Relaxed structures: C2/c Ba2ZnO3(001) on F-43m GaAs(100)

2 cells of Ba2ZnO3(001) on 4 of GaAs(100), with [100] along [001]; the film is strained by −0.2% and −2.6% in the plane and +1.2% along its normal. The learned potential PET-MAD placed the film on the substrate, for up to three pairs of terminations. DFT then relaxed up to 6 Å on each side of the interface, with the rest of the substrate held and the rest of the film rigid, and the same atoms of each slab alone.

The strained slab of C2/c Ba2ZnO3(001) alone (24 Ba, 36 O and 12 Zn atoms), relaxed in r2SCAN+rVV10:
72
Lattice="3.9949 3.9949 0 -7.9899 7.9899 0 0 0 32" pbc="T T F"
O -0.228 2.557 7.108
O -2.224 8.55 7.108
Ba 2.023 4.728 7.428
Ba -3.971 6.726 7.429
O -2.147 5.261 8.296
O -4.143 11.254 8.297
Zn -0.974 3.694 8.464
Ba -0.58 7.319 8.528
Ba -6.572 9.318 8.529
Zn -2.971 9.686 8.465
O -2.058 2.494 9.612
O 0.718 3.774 9.637
O -5.275 5.771 9.638
O -4.057 8.485 9.61
Zn 0.793 5.407 10.745
Zn -5.2 7.404 10.745
Ba -2.826 5.048 10.914
Ba -4.823 11.041 10.914
O -0.725 6.623 11.139
O -6.717 8.621 11.14
Ba -0.369 2.607 11.868
Ba -2.366 8.599 11.868
O 1.646 4.703 12.402
O -4.346 6.7 12.402
O -2.05 4.13 13.251
O -4.048 10.122 13.251
Ba -0.068 6.24 13.768
Ba -6.061 8.238 13.768
O 0.304 2.23 14.513
O -1.693 8.223 14.513
Ba 2.422 3.781 14.765
Ba -3.57 5.779 14.765
Zn -1.208 3.416 14.897
Zn -3.206 9.408 14.897
O -1.116 5.059 16.003
O 1.632 6.291 15.99
O -4.361 8.289 15.99
O -3.113 11.051 16.003
Zn 0.525 5.14 17.103
Zn -5.467 7.138 17.103
Ba 0.164 1.514 17.231
Ba -1.833 7.506 17.231
O 1.677 3.604 17.482
O -4.316 5.601 17.482
Ba -2.306 3.999 18.228
Ba -4.303 9.991 18.228
O -0.145 6.037 18.742
O -6.137 8.034 18.742
O -0.783 2.271 19.598
O -2.78 8.263 19.598
Ba 1.34 4.304 20.128
Ba -4.653 6.302 20.128
O -2.666 4.663 20.858
O -4.663 10.655 20.858
Ba -1.103 6.775 21.076
Ba -7.096 8.772 21.076
Zn -1.46 3.142 21.26
Zn -3.457 9.134 21.26
O 0.18 3.231 22.35
O 1.464 5.999 22.406
O -4.529 7.996 22.406
O -1.817 9.223 22.35
Ba -3.394 4.522 23.483
Zn 0.252 4.911 23.53
Zn -5.74 6.909 23.53
Ba -5.392 10.514 23.483
O -1.316 6.075 23.705
O -7.308 8.073 23.705
Ba -0.791 1.906 24.58
Ba -2.788 7.898 24.58
O 1.376 4.173 24.899
O -4.616 6.17 24.899

The interface (32 As, 24 Ba, 32 Ga, 36 O and 12 Zn atoms), relaxed in r2SCAN+rVV10:
136
Lattice="3.9949 3.9949 0 -7.9899 7.9899 0 0 0 56" pbc="T T F"
As 0.002 5.972 7.078
As -3.993 9.967 7.078
Ga -1.498 5.989 8.864
Ga 1.494 5.989 8.87
Ga -5.493 9.984 8.864
Ga -2.501 9.984 8.87
As -1.999 3.994 10.19
As 1.998 3.991 10.191
As -5.993 7.989 10.19
As -1.997 7.986 10.191
Ga 0 0.022 11.623
Ga -3.995 4.017 11.623
Ga -0.001 3.974 11.622
Ga -3.996 7.969 11.622
As 0 1.997 13.038
As -3.995 5.992 13.038
As 0 5.992 13.038
As -3.995 9.987 13.038
Ga -1.998 1.998 14.45
Ga 1.997 1.998 14.45
Ga -5.992 5.992 14.45
Ga -1.998 5.992 14.45
As -1.998 3.995 15.863
As 1.997 3.995 15.863
As -5.992 7.99 15.863
As -1.998 7.99 15.863
Ga 0 0 17.275
Ga -3.995 3.995 17.275
Ga 0 3.995 17.275
Ga -3.995 7.99 17.275
As 0 1.997 18.688
As -3.995 5.992 18.688
As 0 5.992 18.688
As -3.995 9.987 18.688
Ga -1.998 1.998 20.1
Ga 1.998 1.997 20.1
Ga -5.992 5.992 20.1
Ga -1.998 5.992 20.1
As -1.998 3.995 21.513
As 1.997 3.995 21.513
As -5.992 7.99 21.513
As -1.998 7.99 21.513
Ga 0 0 22.925
Ga -3.995 3.995 22.925
Ga 0 3.995 22.925
Ga -3.995 7.99 22.925
As 0.118 1.971 24.315
As -4.092 6.013 24.325
As -0.05 5.998 24.33
As -3.941 9.99 24.378
Ga -1.933 1.99 25.572
Ga -2.125 6.056 25.71
Ga -5.894 9.938 25.823
Ga -5.996 6.032 25.903
As -2.034 3.967 26.916
As 1.926 4.033 27.116
As -2.012 7.976 27.26
As -5.833 8 27.45
Ga -0.047 0.712 28.169
Ga -0.188 4.705 28.317
Ga 0.102 7.442 28.425
Ga -3.663 7.587 29.06
As 0.041 2.512 29.806
As -3.339 5.353 29.892
O -3.817 8.526 30.729
O -1.458 2.436 30.892
Ba -6.042 6.596 31.309
Ba 0.095 5.08 31.525
Zn -3.001 7.692 32.414
Ba -5.407 10.122 32.42
O -7.327 8.506 32.479
Zn -0.78 1.781 32.629
O -1.334 6.763 32.599
Ba -3.253 4.219 32.709
O -4.271 6.657 33.503
O 1.826 4.798 33.612
O -2.993 9.385 33.597
O -0.844 3.491 33.654
Zn -5.333 5.557 34.711
Zn 0.78 3.61 34.758
Ba -7.638 7.874 34.943
Ba -1.596 5.998 35.021
O 1.973 2.099 35.141
O -4.045 4.134 35.254
Ba -2.032 2.447 35.908
Ba -4.119 8.381 35.855
O 0.025 4.453 36.422
O -5.968 6.451 36.422
O -0.548 0.756 37.271
O -2.545 6.749 37.271
Ba 1.562 2.738 37.788
Ba -4.43 4.736 37.788
O -2.448 3.111 38.533
O -4.445 9.103 38.533
Ba -0.897 5.229 38.785
Ba -6.889 7.226 38.785
Zn -1.262 1.598 38.917
Zn -3.26 7.591 38.917
O 0.381 1.691 40.023
O 1.613 4.438 40.01
O -4.379 6.436 40.01
O -1.616 7.683 40.023
Zn 0.462 3.332 41.122
Zn -1.535 9.324 41.122
Ba 0.831 6.966 41.251
Ba -5.162 8.963 41.251
O -1.074 4.483 41.501
O -3.072 10.476 41.501
Ba 3.316 4.496 42.248
Ba -2.676 6.493 42.248
O 1.359 2.662 42.762
O -4.633 4.659 42.762
O 1.588 6.018 43.618
O -4.405 8.016 43.618
Ba -0.374 4.146 44.148
Ba -2.371 10.138 44.148
O -0.015 0.141 44.877
O -2.013 6.133 44.877
Ba 0.1 7.695 45.096
Ba -5.893 9.693 45.096
Zn 2.459 5.342 45.28
Zn -3.534 7.339 45.28
O -1.447 2.987 46.37
O 1.321 4.27 46.426
O -4.671 6.268 46.426
O -3.444 8.979 46.37
Zn 0.233 3.058 47.55
Ba -2.154 5.405 47.503
Zn -1.764 9.051 47.55
Ba -4.151 11.397 47.503
O 1.397 1.491 47.724
O -0.6 7.483 47.724
Ba 1.223 6.011 48.6
Ba -4.77 8.008 48.6
O -0.505 4.183 48.919
O -2.502 10.175 48.919
